Relaxed structures from a DFT study of the reaction BH2* → BH* + H* (decomposition of an adsorbed fragment; the group's H moves to a surface Ge atom that is two bonds from its site, and its B atom bonds to a surface Sn atom that is bonded to its site) at the two atoms of one dimer (Ge-BH2 and Sn-H) on otherwise clean Ge(001)-2×1

They can include metastable forms and reference structures, such as a clean host or a free molecule. Learned potentials proposed many of the starting structures, and made any amorphous part.

A slab (BGe111H35Sn), relaxed in r2SCAN+rVV10 with the first 64 atoms held:
148
Lattice="16.001 0 0 0 16.001 0 0 0 25" pbc="T T F"
H 2 0.829 6
H 6 0.829 6
H 10.001 0.829 6
H 14.001 0.829 6
H 2 3.171 6
H 6 3.171 6
H 10.001 3.171 6
H 14.001 3.171 6
H 2 4.829 6
H 6 4.829 6
H 10.001 4.829 6
H 14.001 4.829 6
H 2 7.171 6
H 6 7.171 6
H 10.001 7.171 6
H 14.001 7.171 6
H 2 8.83 6
H 6 8.83 6
H 10.001 8.83 6
H 14.001 8.83 6
H 2 11.172 6
H 6 11.172 6
H 10.001 11.172 6
H 14.001 11.172 6
H 2 12.83 6
H 6 12.83 6
H 10.001 12.83 6
H 14.001 12.83 6
H 2 15.172 6
H 6 15.172 6
H 10.001 15.172 6
H 14.001 15.172 6
Ge 2 2 7
Ge 6 2 7
Ge 10.001 2 7
Ge 14.001 2 7
Ge 2 6 7
Ge 6 6 7
Ge 10.001 6 7
Ge 14.001 6 7
Ge 2 10.001 7
Ge 6 10.001 7
Ge 10.001 10.001 7
Ge 14.001 10.001 7
Ge 2 14.001 7
Ge 6 14.001 7
Ge 10.001 14.001 7
Ge 14.001 14.001 7
Ge 0 2 8.414
Ge 4 2 8.414
Ge 8.001 2 8.414
Ge 12.001 2 8.414
Ge 0 6 8.414
Ge 4 6 8.414
Ge 8.001 6 8.414
Ge 12.001 6 8.414
Ge 0 10.001 8.414
Ge 4 10.001 8.414
Ge 8.001 10.001 8.414
Ge 12.001 10.001 8.414
Ge 0 14.001 8.414
Ge 4 14.001 8.414
Ge 8.001 14.001 8.414
Ge 12.001 14.001 8.414
Ge 7.986 0.001 9.829
Ge 15.977 -0.001 9.83
Ge 4.025 4.003 9.837
Ge 7.947 4.002 9.835
Ge 11.992 4.006 9.841
Ge 15.94 3.996 9.819
Ge 4.045 7.99 9.804
Ge 7.989 7.999 9.818
Ge 12.062 7.992 9.812
Ge 15.987 7.998 9.822
Ge 4.003 12.01 9.809
Ge 7.959 12.002 9.818
Ge 12.03 12.012 9.811
Ge 15.95 12.007 9.814
Ge 4.066 15.997 9.832
Ge 12.041 15.994 9.842
Ge 2.028 0 11.144
Ge 1.968 3.997 11.143
Ge 2.03 7.998 11.142
Ge 10.037 7.991 11.131
Ge 1.972 12.002 11.145
Ge 9.997 12.03 11.134
Ge 9.953 4.046 11.204
Ge 10.004 15.992 11.186
Ge 13.971 3.984 11.316
Ge 6.006 7.967 11.284
Ge 14.027 7.993 11.318
Ge 5.966 12.018 11.281
Ge 13.991 12.022 11.309
Ge 6.04 15.995 11.347
Ge 14.017 15.988 11.343
Ge 5.989 4.01 11.356
Ge 10.148 10.009 12.445
Ge 1.996 1.999 12.536
Ge 1.993 5.998 12.531
Ge 2.034 9.999 12.53
Ge 1.992 14.002 12.534
Ge 9.987 2.013 12.56
Ge 9.931 6.06 12.604
Ge 9.988 13.988 12.586
Ge 5.955 9.995 12.66
Ge 14.075 10.014 12.738
Ge 6.002 1.998 12.808
Ge 13.993 1.993 12.797
Ge 6.014 6.019 12.828
Ge 14.017 5.98 12.767
Ge 5.994 13.974 12.804
Ge 13.973 13.995 12.819
Ge 8.133 9.966 13.742
Ge 11.998 10.056 14.03
Ge 3.909 1.869 14.133
Ge 0.083 2.118 14.13
Ge 0.084 5.859 14.133
Ge 11.924 5.944 14.08
Ge 3.905 6.13 14.121
Ge 3.952 9.866 14.123
Ge 0.122 10.124 14.116
Ge 0.079 13.858 14.132
Ge 3.905 14.128 14.128
Ge 11.863 14.086 14.148
Ge 11.913 1.813 14.154
Ge 8.085 2.122 14.163
Ge 8.059 13.834 14.209
Ge 8.071 6.029 14.252
Ge 10.952 3.898 14.936
Ge 3.01 4.001 14.916
Ge 0.996 7.989 14.91
Ge 3.031 11.991 14.908
Ge 0.982 15.988 14.916
Ge 9.012 15.984 14.991
Ge 11.312 12.002 15.302
Sn 11.268 8.041 15.511
Ge 8.611 8.18 15.521
Ge 8.827 11.781 15.466
Ge 0.619 3.988 15.745
Ge 3.391 7.998 15.738
Ge 0.641 11.986 15.741
Ge 3.374 15.998 15.745
Ge 8.587 4.031 15.773
Ge 11.405 15.956 15.759
B 7.806 10.05 15.901
H 6.627 10.142 16.075
H 11.845 11.932 16.746
H 11.971 8.048 17.084

A slab (BGe111H35Sn), relaxed in r2SCAN+rVV10 with the first 64 atoms held:
148
Lattice="16.001 0 0 0 16.001 0 0 0 25" pbc="T T F"
H 2 0.829 6
H 6 0.829 6
H 10.001 0.829 6
H 14.001 0.829 6
H 2 3.171 6
H 6 3.171 6
H 10.001 3.171 6
H 14.001 3.171 6
H 2 4.829 6
H 6 4.829 6
H 10.001 4.829 6
H 14.001 4.829 6
H 2 7.171 6
H 6 7.171 6
H 10.001 7.171 6
H 14.001 7.171 6
H 2 8.83 6
H 6 8.83 6
H 10.001 8.83 6
H 14.001 8.83 6
H 2 11.172 6
H 6 11.172 6
H 10.001 11.172 6
H 14.001 11.172 6
H 2 12.83 6
H 6 12.83 6
H 10.001 12.83 6
H 14.001 12.83 6
H 2 15.172 6
H 6 15.172 6
H 10.001 15.172 6
H 14.001 15.172 6
Ge 2 2 7
Ge 6 2 7
Ge 10.001 2 7
Ge 14.001 2 7
Ge 2 6 7
Ge 6 6 7
Ge 10.001 6 7
Ge 14.001 6 7
Ge 2 10.001 7
Ge 6 10.001 7
Ge 10.001 10.001 7
Ge 14.001 10.001 7
Ge 2 14.001 7
Ge 6 14.001 7
Ge 10.001 14.001 7
Ge 14.001 14.001 7
Ge 0 2 8.414
Ge 4 2 8.414
Ge 8.001 2 8.414
Ge 12.001 2 8.414
Ge 0 6 8.414
Ge 4 6 8.414
Ge 8.001 6 8.414
Ge 12.001 6 8.414
Ge 0 10.001 8.414
Ge 4 10.001 8.414
Ge 8.001 10.001 8.414
Ge 12.001 10.001 8.414
Ge 0 14.001 8.414
Ge 4 14.001 8.414
Ge 8.001 14.001 8.414
Ge 12.001 14.001 8.414
Ge 4.049 0.001 9.819
Ge 7.98 0.004 9.822
Ge 15.972 -0.001 9.828
Ge 4.008 3.999 9.824
Ge 7.939 4 9.827
Ge 11.992 4.002 9.833
Ge 15.937 3.995 9.816
Ge 4.066 8.002 9.822
Ge 7.99 8.002 9.824
Ge 12.068 7.991 9.811
Ge 15.989 8.003 9.83
Ge 4.021 11.998 9.826
Ge 7.96 11.998 9.825
Ge 12.037 12.012 9.809
Ge 15.949 12.002 9.822
Ge 12.043 15.998 9.833
Ge 2.019 -0.001 11.142
Ge 1.961 3.998 11.143
Ge 2.038 8.002 11.147
Ge 10.044 7.993 11.127
Ge 1.978 11.998 11.148
Ge 10.007 12.022 11.127
Ge 9.951 4.037 11.182
Ge 10.005 15.995 11.164
Ge 6.018 0.009 11.316
Ge 5.967 3.998 11.325
Ge 13.969 3.98 11.31
Ge 6.031 8.005 11.33
Ge 14.022 8.001 11.331
Ge 5.987 11.984 11.324
Ge 13.985 12.015 11.324
Ge 14.013 15.988 11.338
Ge 10.186 10.009 12.438
Ge 1.987 1.998 12.533
Ge 9.983 2.01 12.547
Ge 1.986 5.999 12.531
Ge 2.038 10 12.544
Ge 1.98 14.002 12.532
Ge 9.937 6.045 12.575
Ge 10.002 13.996 12.552
Ge 5.986 1.999 12.789
Ge 13.987 1.991 12.794
Ge 5.976 5.999 12.781
Ge 14.016 5.975 12.757
Ge 6.034 10.001 12.814
Ge 14.038 10.014 12.78
Ge 5.949 13.999 12.755
Ge 13.962 13.998 12.815
Ge 8.281 9.982 13.884
Ge 11.905 1.804 14.15
Ge 3.901 1.865 14.126
Ge 0.074 2.121 14.129
Ge 8.068 2.128 14.138
Ge 0.078 5.862 14.13
Ge 11.924 5.92 14.063
Ge 3.897 6.122 14.119
Ge 0.115 10.129 14.127
Ge 11.959 10.057 14.107
Ge 0.067 13.863 14.128
Ge 8.021 13.909 14.089
Ge 3.89 14.129 14.123
Ge 11.855 14.095 14.142
Ge 8.03 5.945 14.151
Ge 3.945 9.863 14.165
Ge 10.938 3.885 14.918
Ge 3.002 3.994 14.912
Ge 0.985 7.991 14.917
Ge 3.019 11.994 14.923
Ge 0.974 15.991 14.914
Ge 8.989 0.001 14.954
Ge 11.246 12.054 15.33
Sn 11.197 7.968 15.522
Ge 8.715 12 15.549
Ge 8.497 7.988 15.56
Ge 0.612 3.991 15.744
Ge 8.562 4.027 15.748
Ge 0.627 11.999 15.746
Ge 3.366 15.998 15.743
Ge 3.377 7.978 15.753
Ge 11.377 15.955 15.758
B 8.575 9.996 16.04
H 9.641 10.009 16.593
H 11.804 11.996 16.767
H 11.885 7.989 17.103
